Relaxed structures from a DFT study of P on Rh's site at the 1/2⟨110⟩ 60° dislocation in Rh (Fm-3m)

They can include metastable forms and reference structures, such as a clean host or a free molecule. Learned potentials proposed many of the starting structures, and made any amorphous part.

The defect in the dipole's cell (PRh629), relaxed in PBEsol with the first 423 atoms held:
630
Lattice="40.6923 0 -0.6684 1.2043 26.2167 0.6924 0 0 8.0214" pbc="T T T"
Rh 19.523 1.009 -0.283
Rh 24.29 0.858 -0.246
Rh 25.884 3.016 -0.175
Rh 21.156 3.115 -0.21
Rh 22.783 5.244 -0.15
Rh 38.204 7.618 -0.202
Rh 30.61 3.037 -0.112
Rh 35.337 3.162 -0.056
Rh 27.461 5.187 -0.125
Rh 32.133 5.243 -0.098
Rh 36.815 5.379 -0.078
Rh 24.398 7.395 -0.107
Rh 29.011 7.377 -0.102
Rh 19.806 7.525 -0.113
Rh 33.62 7.463 -0.122
Rh 25.966 9.565 -0.075
Rh 21.406 9.667 -0.066
Rh 40.088 3.338 0.003
Rh 22.964 11.813 -0.026
Rh 23.121 18.385 0.141
Rh 2.021 7.829 0.24
Rh 22.22 22.829 0.285
Rh 23.88 24.935 0.37
Rh 0.868 5.543 0.703
Rh 2.701 1.299 0.774
Rh 7.524 1.367 0.937
Rh 4.237 3.482 0.891
Rh 17.13 1.117 1.041
Rh 12.33 1.321 1.006
Rh 9.119 3.534 1.036
Rh 40.47 7.722 1.049
Rh 21.91 0.917 1.071
Rh 23.523 3.05 1.142
Rh 18.78 3.206 1.115
Rh 13.991 3.427 1.091
Rh 5.761 5.64 1.101
Rh 28.246 3.013 1.191
Rh 25.124 5.201 1.198
Rh 29.797 5.202 1.227
Rh 20.435 5.313 1.179
Rh 34.471 5.305 1.249
Rh 15.682 5.508 1.171
Rh 10.679 5.668 1.161
Rh 22.096 7.448 1.227
Rh 26.704 7.371 1.234
Rh 31.317 7.41 1.23
Rh 35.918 7.533 1.186
Rh 17.535 7.624 1.223
Rh 13.092 7.872 1.235
Rh 32.972 3.09 1.255
Rh 37.709 3.246 1.306
Rh 39.172 5.462 1.281
Rh 8.712 7.89 1.279
Rh 23.683 9.601 1.267
Rh 28.251 9.561 1.252
Rh 19.139 9.757 1.275
Rh 14.644 9.988 1.295
Rh 10.167 10.113 1.344
Rh 25.233 11.763 1.299
Rh 20.701 11.896 1.32
Rh 16.198 12.118 1.341
Rh 4.257 7.856 1.431
Rh 5.706 10.07 1.444
Rh 7.198 12.293 1.428
Rh 11.697 12.292 1.371
Rh 22.263 14.033 1.359
Rh 17.765 14.255 1.383
Rh 13.247 14.443 1.402
Rh 8.709 14.504 1.432
Rh 19.325 16.389 1.43
Rh 14.805 16.59 1.442
Rh 2.382 25.305 1.436
Rh 2.685 12.212 1.54
Rh 4.172 14.444 1.496
Rh 5.676 16.668 1.478
Rh 10.244 16.691 1.451
Rh 20.916 18.511 1.486
Rh 16.405 18.732 1.489
Rh 7.199 18.879 1.478
Rh 11.812 18.861 1.483
Rh 22.987 20.644 1.546
Rh 18.137 20.854 1.539
Rh 4.077 21.012 1.474
Rh 13.427 21.012 1.526
Rh 8.749 21.069 1.501
Rh 5.6 23.218 1.488
Rh 7.151 25.407 1.544
Rh 1.209 9.975 1.613
Rh 19.818 22.943 1.608
Rh 15.054 23.141 1.586
Rh 10.326 23.24 1.551
Rh 11.919 25.398 1.622
Rh 21.478 25.03 1.687
Rh 16.687 25.248 1.658
Rh 0.304 1.219 2.051
Rh 1.797 3.434 2.077
Rh 5.11 1.342 2.204
Rh 9.931 1.367 2.315
Rh 6.673 3.512 2.323
Rh 3.327 5.594 2.303
Rh 24.29 0.858 2.428
Rh 19.523 1.009 2.391
Rh 14.732 1.227 2.363
Rh 16.392 3.313 2.441
Rh 11.568 3.517 2.406
Rh 25.884 3.016 2.499
Rh 21.156 3.115 2.464
Rh 22.783 5.244 2.524
Rh 27.461 5.187 2.549
Rh 18.073 5.403 2.511
Rh 13.223 5.612 2.504
Rh 8.193 5.663 2.482
Rh 38.204 7.618 2.472
Rh 30.61 3.037 2.562
Rh 35.337 3.162 2.617
Rh 32.133 5.243 2.576
Rh 36.815 5.379 2.596
Rh 24.398 7.395 2.567
Rh 29.011 7.377 2.572
Rh 19.806 7.525 2.561
Rh 33.62 7.463 2.552
Rh 15.296 7.746 2.563
Rh 10.905 7.923 2.589
Rh 25.966 9.565 2.599
Rh 21.406 9.667 2.608
Rh 16.886 9.868 2.619
Rh 22.964 11.813 2.648
Rh 40.088 3.338 2.677
Rh 6.492 7.859 2.666
Rh 7.936 10.096 2.723
Rh 12.404 10.082 2.652
Rh 18.446 12.002 2.666
Rh 13.949 12.223 2.691
Rh 9.446 12.31 2.731
Rh 20.013 14.139 2.709
Rh 15.511 14.36 2.73
Rh 4.946 12.263 2.812
Rh 6.442 14.485 2.795
Rh 10.978 14.492 2.751
Rh 21.568 16.268 2.755
Rh 17.072 16.499 2.775
Rh 7.96 16.694 2.798
Rh 12.528 16.655 2.783
Rh 23.121 18.385 2.815
Rh 18.676 18.633 2.826
Rh 4.893 18.845 2.82
Rh 14.114 18.809 2.823
Rh 9.506 18.885 2.816
Rh 6.413 21.054 2.822
Rh 3.238 23.165 2.794
Rh 4.764 25.371 2.82
Rh 2.021 7.829 2.913
Rh 3.464 10.04 2.855
Rh 20.527 20.749 2.879
Rh 15.775 20.943 2.871
Rh 11.086 21.055 2.852
Rh 17.43 23.051 2.935
Rh 7.963 23.243 2.859
Rh 12.687 23.206 2.908
Rh 9.538 25.418 2.928
Rh 22.22 22.829 2.959
Rh 23.88 24.935 3.044
Rh 19.08 25.14 3.009
Rh 14.3 25.339 2.979
Rh 2.701 1.299 3.447
Rh 0.868 5.543 3.376
Rh 7.524 1.367 3.611
Rh 4.237 3.482 3.565
Rh 21.91 0.917 3.744
Rh 17.13 1.117 3.714
Rh 12.33 1.321 3.679
Rh 9.119 3.534 3.71
Rh 40.47 7.722 3.722
Rh 23.523 3.05 3.816
Rh 18.78 3.206 3.788
Rh 13.991 3.427 3.765
Rh 15.682 5.508 3.845
Rh 5.761 5.64 3.775
Rh 10.679 5.668 3.835
Rh 28.247 3.013 3.864
Rh 32.972 3.09 3.929
Rh 25.124 5.201 3.871
Rh 29.797 5.202 3.901
Rh 20.435 5.313 3.852
Rh 34.471 5.305 3.923
Rh 22.096 7.448 3.901
Rh 26.704 7.371 3.908
Rh 31.317 7.41 3.904
Rh 35.918 7.533 3.86
Rh 17.535 7.624 3.897
Rh 13.092 7.872 3.909
Rh 23.683 9.601 3.941
Rh 28.251 9.561 3.926
Rh 19.139 9.757 3.949
Rh 37.709 3.246 3.98
Rh 39.172 5.462 3.955
Rh 8.712 7.89 3.953
Rh 14.644 9.988 3.969
Rh 10.167 10.113 4.018
Rh 25.233 11.763 3.972
Rh 20.7 11.896 3.994
Rh 16.198 12.118 4.015
Rh 11.697 12.292 4.044
Rh 22.263 14.033 4.033
Rh 4.257 7.856 4.105
Rh 5.706 10.07 4.117
Rh 7.198 12.293 4.102
Rh 17.765 14.255 4.057
Rh 13.247 14.443 4.076
Rh 8.709 14.504 4.106
Rh 19.325 16.389 4.104
Rh 14.805 16.59 4.116
Rh 10.244 16.691 4.125
Rh 4.077 21.012 4.148
Rh 2.382 25.305 4.11
Rh 2.685 12.212 4.213
Rh 4.172 14.444 4.17
Rh 5.676 16.668 4.152
Rh 20.916 18.511 4.16
Rh 16.405 18.732 4.162
Rh 7.199 18.879 4.152
Rh 11.812 18.861 4.156
Rh 22.987 20.644 4.22
Rh 18.137 20.854 4.213
Rh 13.427 21.012 4.2
Rh 8.749 21.069 4.175
Rh 5.6 23.218 4.161
Rh 10.326 23.24 4.225
Rh 7.151 25.407 4.217
Rh 1.209 9.975 4.286
Rh 19.818 22.943 4.282
Rh 15.054 23.141 4.26
Rh 16.687 25.248 4.332
Rh 11.919 25.398 4.295
Rh 21.478 25.03 4.36
Rh 0.304 1.219 4.725
Rh 1.797 3.434 4.751
Rh 5.11 1.342 4.877
Rh 14.732 1.227 5.036
Rh 9.931 1.367 4.989
Rh 6.672 3.512 4.996
Rh 3.327 5.594 4.977
Rh 24.29 0.858 5.102
Rh 19.523 1.009 5.065
Rh 21.156 3.115 5.138
Rh 16.392 3.313 5.115
Rh 11.568 3.517 5.079
Rh 38.204 7.618 5.146
Rh 25.884 3.016 5.173
Rh 30.61 3.037 5.236
Rh 22.783 5.244 5.198
Rh 27.461 5.187 5.223
Rh 32.133 5.243 5.25
Rh 18.073 5.403 5.184
Rh 13.223 5.612 5.177
Rh 8.193 5.663 5.156
Rh 24.398 7.395 5.241
Rh 29.011 7.377 5.246
Rh 19.806 7.525 5.234
Rh 33.62 7.463 5.226
Rh 15.296 7.746 5.237
Rh 35.337 3.162 5.291
Rh 40.088 3.338 5.35
Rh 36.815 5.379 5.27
Rh 6.492 7.859 5.34
Rh 10.905 7.923 5.263
Rh 25.966 9.565 5.272
Rh 21.406 9.667 5.282
Rh 16.886 9.868 5.293
Rh 12.404 10.082 5.325
Rh 22.964 11.813 5.321
Rh 18.446 12.002 5.34
Rh 7.936 10.096 5.397
Rh 13.949 12.223 5.365
Rh 9.446 12.31 5.404
Rh 20.013 14.139 5.382
Rh 15.511 14.36 5.403
Rh 10.978 14.492 5.425
Rh 21.568 16.268 5.429
Rh 17.072 16.499 5.448
Rh 3.464 10.04 5.529
Rh 4.946 12.263 5.486
Rh 6.442 14.485 5.469
Rh 7.96 16.694 5.472
Rh 12.528 16.655 5.456
Rh 23.121 18.385 5.488
Rh 18.676 18.633 5.5
Rh 4.893 18.845 5.494
Rh 14.114 18.809 5.497
Rh 9.506 18.885 5.49
Rh 15.775 20.943 5.544
Rh 6.413 21.054 5.496
Rh 11.086 21.055 5.526
Rh 3.238 23.165 5.468
Rh 7.963 23.243 5.533
Rh 4.764 25.371 5.494
Rh 2.021 7.829 5.587
Rh 20.527 20.749 5.552
Rh 22.22 22.829 5.633
Rh 17.43 23.051 5.608
Rh 12.687 23.206 5.582
Rh 9.538 25.418 5.602
Rh 23.88 24.935 5.718
Rh 19.08 25.14 5.682
Rh 14.3 25.339 5.653
Rh 0.868 5.543 6.05
Rh 2.701 1.299 6.121
Rh 4.237 3.482 6.239
Rh 7.524 1.367 6.284
Rh 21.91 0.917 6.418
Rh 17.13 1.117 6.388
Rh 12.33 1.321 6.353
Rh 13.991 3.427 6.438
Rh 9.119 3.534 6.383
Rh 5.761 5.64 6.449
Rh 40.47 7.722 6.396
Rh 23.523 3.05 6.489
Rh 28.247 3.013 6.538
Rh 18.78 3.206 6.462
Rh 25.124 5.201 6.545
Rh 20.435 5.313 6.526
Rh 15.682 5.508 6.518
Rh 10.679 5.668 6.509
Rh 35.918 7.533 6.533
Rh 32.972 3.09 6.603
Rh 29.797 5.202 6.575
Rh 34.471 5.305 6.596
Rh 39.172 5.462 6.629
Rh 22.096 7.448 6.574
Rh 26.704 7.371 6.581
Rh 31.317 7.41 6.577
Rh 17.535 7.624 6.571
Rh 8.712 7.89 6.627
Rh 13.092 7.872 6.583
Rh 23.683 9.601 6.614
Rh 28.251 9.561 6.599
Rh 19.139 9.757 6.622
Rh 14.644 9.988 6.643
Rh 25.233 11.763 6.646
Rh 37.709 3.246 6.654
Rh 10.167 10.113 6.691
Rh 20.701 11.896 6.667
Rh 16.198 12.118 6.689
Rh 11.697 12.292 6.718
Rh 22.263 14.033 6.706
Rh 17.765 14.255 6.731
Rh 4.257 7.856 6.778
Rh 5.706 10.071 6.791
Rh 7.198 12.293 6.775
Rh 4.172 14.444 6.843
Rh 13.247 14.443 6.75
Rh 8.709 14.504 6.78
Rh 19.325 16.389 6.778
Rh 14.805 16.59 6.79
Rh 5.676 16.668 6.826
Rh 10.244 16.691 6.799
Rh 20.916 18.511 6.834
Rh 16.405 18.732 6.836
Rh 7.199 18.879 6.826
Rh 11.812 18.861 6.83
Rh 4.077 21.012 6.821
Rh 8.749 21.069 6.848
Rh 5.6 23.218 6.835
Rh 2.382 25.305 6.784
Rh 2.685 12.212 6.887
Rh 22.987 20.644 6.893
Rh 18.137 20.854 6.886
Rh 13.427 21.012 6.874
Rh 15.054 23.141 6.934
Rh 10.326 23.24 6.898
Rh 7.151 25.407 6.891
Rh 1.209 9.975 6.96
Rh 19.818 22.943 6.956
Rh 21.478 25.03 7.035
Rh 16.687 25.248 7.006
Rh 11.919 25.398 6.969
Rh 0.304 1.219 7.398
Rh 1.797 3.434 7.424
Rh 5.11 1.342 7.551
Rh 14.732 1.227 7.71
Rh 9.931 1.367 7.662
Rh 6.672 3.512 7.67
Rh 3.327 5.594 7.651
Rh 16.392 3.313 7.788
Rh 11.568 3.517 7.753
Rh 8.193 5.663 7.829
Rh 18.073 5.403 7.858
Rh 13.223 5.612 7.851
Rh 15.296 7.746 7.911
Rh 10.905 7.924 7.936
Rh 6.492 7.859 8.014
Rh 16.886 9.868 7.967
Rh 12.404 10.082 7.999
Rh 18.446 12.002 8.014
Rh 13.949 12.223 8.038
Rh 7.936 10.096 8.07
Rh 9.446 12.31 8.078
Rh 20.013 14.139 8.057
Rh 15.511 14.36 8.078
Rh 6.442 14.485 8.143
Rh 10.978 14.492 8.1
Rh 21.568 16.268 8.102
Rh 17.072 16.499 8.123
Rh 7.96 16.694 8.146
Rh 12.528 16.655 8.131
Rh 3.238 23.165 8.142
Rh 3.464 10.04 8.202
Rh 4.946 12.263 8.16
Rh 18.676 18.633 8.174
Rh 4.893 18.845 8.168
Rh 14.114 18.809 8.171
Rh 9.506 18.885 8.164
Rh 20.527 20.749 8.227
Rh 15.775 20.943 8.219
Rh 6.413 21.054 8.171
Rh 11.086 21.055 8.2
Rh 7.963 23.243 8.207
Rh 4.764 25.371 8.168
Rh 17.43 23.051 8.283
Rh 12.687 23.206 8.256
Rh 14.3 25.339 8.327
Rh 9.538 25.418 8.276
Rh 19.08 25.14 8.357
Rh 39.64 9.878 -0.301
Rh 29.057 0.852 -0.174
Rh 35.098 9.699 -0.167
Rh 36.58 11.945 -0.231
Rh 33.827 0.945 -0.065
Rh 30.534 9.589 -0.099
Rh 27.505 11.755 -0.052
Rh 32.04 11.814 -0.111
Rh 33.531 14.046 -0.146
Rh 38.592 1.117 0.005
Rh 24.517 13.965 0.009
Rh 29.024 13.972 -0.04
Rh 26.051 16.144 0.044
Rh 30.532 16.208 -0.034
Rh 27.507 18.366 0.116
Rh 32.09 18.444 0.088
Rh 25.528 20.588 0.221
Rh 30.43 20.62 0.277
Rh 27.086 22.724 0.342
Rh 28.681 24.893 0.436
Rh 31.965 22.783 0.463
Rh 35.262 20.574 0.646
Rh 33.506 24.948 0.591
Rh 36.788 22.886 0.695
Rh 38.285 25.116 0.695
Rh 40.082 20.875 0.775
Rh 41.562 23.091 0.76
Rh 40.326 14.306 0.938
Rh 38.702 18.636 0.894
Rh 38.846 12.041 1.029
Rh 37.275 16.365 0.993
Rh 26.671 0.84 1.119
Rh 37.373 9.779 1.111
Rh 35.796 14.112 1.1
Rh 31.445 0.883 1.223
Rh 32.818 9.634 1.211
Rh 34.31 11.872 1.176
Rh 32.777 16.226 1.231
Rh 36.205 1.027 1.308
Rh 29.774 11.779 1.261
Rh 26.77 13.947 1.326
Rh 31.273 13.998 1.253
Rh 28.284 16.164 1.343
Rh 23.811 16.175 1.403
Rh 29.729 18.399 1.418
P 34.094 18.551 1.37
Rh 1.113 16.556 1.542
Rh 25.311 18.332 1.471
Rh 2.588 18.792 1.492
Rh 28.007 20.594 1.578
Rh 24.639 22.74 1.646
Rh 32.814 20.615 1.711
Rh 29.529 22.75 1.722
Rh 26.276 24.89 1.735
Rh 31.095 24.917 1.834
Rh 34.392 22.79 1.948
Rh 35.895 25.02 1.989
Rh 37.723 20.781 2.087
Rh 39.186 23.003 2.065
Rh 40.687 25.219 2.066
Rh 36.322 18.537 2.192
Rh 40.985 18.722 2.186
Rh 41.112 12.136 2.285
Rh 38.06 14.21 2.349
Rh 39.531 16.476 2.263
Rh 39.64 9.876 2.373
Rh 36.581 11.945 2.444
Rh 35.008 16.252 2.437
Rh 29.056 0.851 2.5
Rh 35.098 9.698 2.506
Rh 33.531 14.038 2.526
Rh 33.826 0.945 2.608
Rh 30.534 9.587 2.574
Rh 27.503 11.751 2.621
Rh 32.039 11.807 2.564
Rh 29.018 13.966 2.635
Rh 30.508 16.183 2.632
Rh 38.599 1.123 2.678
Rh 24.516 13.965 2.683
Rh 26.051 16.142 2.717
Rh 31.898 18.398 2.746
Rh 3.393 16.621 2.84
Rh 27.505 18.364 2.791
Rh 1.738 20.95 2.796
Rh 1.902 14.384 2.882
Rh 25.521 20.589 2.895
Rh 30.413 20.621 2.955
Rh 27.084 22.724 3.016
Rh 31.953 22.777 3.14
Rh 28.68 24.892 3.108
Rh 33.504 24.945 3.263
Rh 35.36 20.712 3.353
Rh 40.079 20.875 3.447
Rh 36.809 22.912 3.365
Rh 41.564 23.092 3.433
Rh 38.299 25.127 3.368
Rh 38.669 18.639 3.54
Rh 40.328 14.304 3.61
Rh 38.848 12.038 3.702
Rh 37.26 16.383 3.661
Rh 26.671 0.84 3.793
Rh 37.373 9.782 3.787
Rh 35.794 14.114 3.779
Rh 34.176 18.422 3.79
Rh 31.446 0.88 3.896
Rh 32.818 9.633 3.885
Rh 29.769 11.771 3.936
Rh 34.308 11.864 3.85
Rh 31.271 13.991 3.926
Rh 32.752 16.203 3.901
Rh 36.209 1.03 3.982
Rh 26.769 13.946 4.001
Rh 28.282 16.161 4.022
Rh 23.812 16.175 4.077
Rh 25.316 18.332 4.149
Rh 29.707 18.412 4.118
Rh 1.115 16.556 4.216
Rh 2.591 18.792 4.165
Rh 27.99 20.596 4.254
Rh 24.638 22.74 4.32
Rh 32.857 20.667 4.394
Rh 29.517 22.747 4.398
Rh 26.277 24.89 4.409
Rh 31.09 24.914 4.505
Rh 34.399 22.813 4.626
Rh 39.191 23.007 4.741
Rh 35.901 25.029 4.664
Rh 40.689 25.221 4.741
Rh 37.729 20.788 4.761
Rh 39.534 16.469 4.927
Rh 40.969 18.721 4.853
Rh 39.641 9.875 5.048
Rh 41.113 12.136 4.959
Rh 38.066 14.206 5.016
Rh 36.429 18.533 4.96
Rh 36.577 11.96 5.118
Rh 35.008 16.29 5.125
Rh 29.058 0.849 5.174
Rh 30.534 9.588 5.249
Rh 35.099 9.699 5.181
Rh 32.038 11.812 5.238
Rh 33.531 14.042 5.201
Rh 33.827 0.946 5.283
Rh 27.504 11.753 5.295
Rh 29.021 13.968 5.309
Rh 30.52 16.199 5.309
Rh 38.598 1.123 5.352
Rh 24.517 13.966 5.357
Rh 26.052 16.144 5.394
Rh 31.976 18.425 5.366
Rh 3.394 16.621 5.514
Rh 27.515 18.366 5.477
Rh 1.733 20.949 5.468
Rh 1.903 14.384 5.556
Rh 25.519 20.589 5.57
Rh 30.43 20.62 5.625
Rh 27.082 22.723 5.691
Rh 31.951 22.784 5.808
Rh 28.68 24.892 5.784
Rh 33.504 24.952 5.939
Rh 35.337 20.714 5.985
Rh 36.81 22.91 6.046
Rh 38.297 25.126 6.042
Rh 40.086 20.877 6.123
Rh 41.563 23.092 6.108
Rh 38.708 18.636 6.221
Rh 40.327 14.305 6.285
Rh 37.277 16.36 6.323
Rh 38.847 12.041 6.375
Rh 35.796 14.117 6.448
Rh 26.671 0.84 6.467
Rh 37.373 9.781 6.457
Rh 34.309 11.869 6.525
Rh 31.447 0.884 6.573
Rh 32.817 9.634 6.559
Rh 29.771 11.774 6.609
Rh 31.273 14.003 6.602
Rh 32.769 16.232 6.574
Rh 34.221 18.439 6.561
Rh 36.208 1.029 6.656
Rh 26.771 13.949 6.676
Rh 28.29 16.166 6.697
Rh 23.81 16.174 6.751
Rh 25.309 18.332 6.82
Rh 29.758 18.409 6.789
Rh 2.583 18.792 6.836
Rh 1.113 16.555 6.889
Rh 28.011 20.596 6.927
Rh 32.852 20.676 7.042
Rh 24.639 22.739 6.994
Rh 29.528 22.751 7.072
Rh 26.276 24.89 7.083
Rh 31.093 24.919 7.181
Rh 34.407 22.803 7.311
Rh 35.896 25.024 7.338
Rh 37.718 20.782 7.44
Rh 39.187 23.003 7.415
Rh 40.688 25.22 7.414
Rh 40.985 18.723 7.532
Rh 41.112 12.137 7.633
Rh 39.532 16.474 7.606
Rh 36.504 18.49 7.591
Rh 38.062 14.206 7.693
Rh 35.02 16.291 7.799
Rh 1.739 20.951 8.144
Rh 1.902 14.385 8.23
Rh 3.393 16.621 8.187
